Relaxed structures from a DFT study of S on N's site next to a vacancy of Al in AlN (P63mc)

They can include metastable forms, forms that only their symmetry keeps from distorting, and reference structures, such as a clean host or a free molecule. Many lattices were held, and may come from another functional. Learned potentials proposed many of the starting structures, and made any amorphous part.

A supercell with the defect (79 Al, 79 N and 1 S atoms, charge -2), relaxed in r2SCAN:
159
Lattice="-12.4285 0 0 6.2142 -5.3817 9.9579 -1.5536 13.4542 0" pbc="T T T"
Al -12.424 1.811 0.015
Al -9.322 1.81 0.019
Al -6.216 1.799 0.005
Al -10.862 4.476 0.044
Al -7.776 4.489 0.006
Al -4.661 4.487 0.004
Al -1.543 4.477 0.001
Al -9.308 7.168 0.047
Al -6.226 7.163 0.018
Al -3.097 7.167 0.003
Al -10.865 9.866 0.006
Al -7.781 9.851 0.017
Al -1.541 9.86 0.001
Al -12.427 12.566 0.007
Al -9.319 12.561 0.006
N -10.878 4.251 1.829
N -9.125 7.293 1.832
N -10.872 -0.886 1.906
N -7.751 -0.883 1.903
N -4.65 -0.894 1.874
N -1.567 -0.909 1.869
N -9.291 1.763 1.911
N -6.207 1.797 1.904
N -3.116 1.779 1.895
N -0.029 1.756 1.906
N -1.585 4.441 1.899
N -7.76 4.478 1.9
N -4.66 4.475 1.905
N -6.175 7.159 1.908
N -3.108 7.16 1.905
N -10.855 9.922 1.903
N -7.748 9.905 1.908
N -4.653 9.856 1.877
N -1.551 9.884 1.905
S 0.31 7.002 2.036
Al -10.873 0.92 2.483
Al -7.756 0.901 2.495
Al -4.662 0.887 2.473
Al -1.564 0.878 2.473
Al -9.349 3.603 2.482
Al -6.225 3.593 2.491
Al -3.12 3.558 2.49
Al 0.027 3.583 2.483
Al -7.796 6.294 2.482
Al -4.666 6.27 2.496
Al -9.304 8.948 2.484
Al -6.22 8.957 2.468
Al -3.103 8.964 2.483
Al -4.663 11.647 2.46
Al -10.857 11.694 2.493
Al -7.753 11.67 2.476
Al -1.564 11.684 2.475
Al -1.658 6.184 2.564
Al 0.025 9.117 2.564
N -9.321 -1.784 4.394
N -6.21 -1.787 4.378
N -3.106 -1.8 4.366
N -0.005 -1.784 4.379
N -7.76 0.897 4.396
N -4.66 0.894 4.378
N -1.56 0.888 4.374
N 1.553 0.899 4.388
N -9.316 3.58 4.395
N -6.214 3.588 4.396
N -3.111 3.585 4.388
N -0.015 3.578 4.394
N -7.76 6.278 4.396
N -4.661 6.279 4.396
N -1.593 6.268 4.437
N -9.323 8.987 4.397
N -6.213 8.968 4.379
N -3.108 8.97 4.389
N -0.012 9.014 4.438
N 1.543 6.282 4.874
Al -7.762 -0.898 4.972
Al -4.657 -0.903 4.958
Al -1.56 -0.897 4.967
Al 1.551 -0.89 4.975
Al -9.321 1.801 4.972
Al -6.21 1.795 4.975
Al -3.103 1.791 4.962
Al -0.005 1.794 4.97
Al -7.783 4.493 4.973
Al -4.661 4.486 4.976
Al -1.549 4.472 5
Al 1.549 4.484 4.982
Al -9.326 7.177 4.98
Al -6.223 7.174 4.976
Al -3.124 7.18 5.006
Al -0.01 7.182 5.005
Al -7.768 9.866 4.967
Al -4.667 9.863 4.968
Al -1.569 9.885 4.999
Al 1.566 9.872 5.001
N -4.652 -0.908 6.844
N -3.095 1.796 6.848
N -6.202 -3.576 6.868
N -3.108 -3.59 6.866
N -0.017 -3.567 6.892
N 3.109 -3.582 6.897
N -7.766 -0.905 6.865
N -1.557 -0.9 6.858
N 1.552 -0.898 6.877
N -6.205 1.79 6.88
N -0.005 1.776 6.87
N 3.113 1.778 6.874
N 1.551 4.399 6.92
N -7.769 4.485 6.88
N -4.657 4.49 6.869
N -1.554 4.479 6.892
N -9.254 7.218 6.917
N -6.203 7.179 6.881
N -3.124 7.182 6.897
N -0.077 7.22 6.925
Al 1.552 6.276 7.231
Al -7.77 0.883 7.444
Al -4.628 0.879 7.433
Al -6.211 3.599 7.445
Al -6.205 -1.791 7.461
Al -3.104 -1.797 7.462
Al -0.008 -1.781 7.476
Al 3.108 -1.791 7.471
Al -1.555 0.89 7.463
Al 1.552 0.899 7.468
Al -3.108 3.582 7.47
Al -0.004 3.566 7.486
Al 3.11 3.572 7.477
Al -7.758 6.284 7.476
Al -4.665 6.28 7.477
Al -1.57 6.278 7.488
Al -6.214 8.973 7.469
Al -3.114 8.976 7.48
Al -0.014 8.984 7.482
Al 3.124 8.981 7.48
N -6.222 -1.791 9.34
N -3.088 -1.802 9.338
N -4.615 0.869 9.296
N -1.54 0.881 9.34
N 4.663 0.887 9.342
N -6.204 3.593 9.343
N -3.119 3.593 9.347
N 1.553 6.273 9.292
N -4.659 -4.477 9.371
N -1.554 -4.481 9.374
N 1.551 -4.472 9.378
N 4.665 -4.471 9.376
N 0.003 -1.79 9.371
N 3.105 -1.788 9.368
N 1.56 0.897 9.368
N -0.013 3.573 9.383
N 3.126 3.575 9.381
N -7.753 6.271 9.378
N -4.663 6.284 9.374
N -1.566 6.27 9.381
Al -6.167 1.768 9.781
Al 1.552 4.494 9.914
Al 0.015 7.162 9.91
Al 3.09 7.165 9.906
Al 3.109 -3.586 9.955
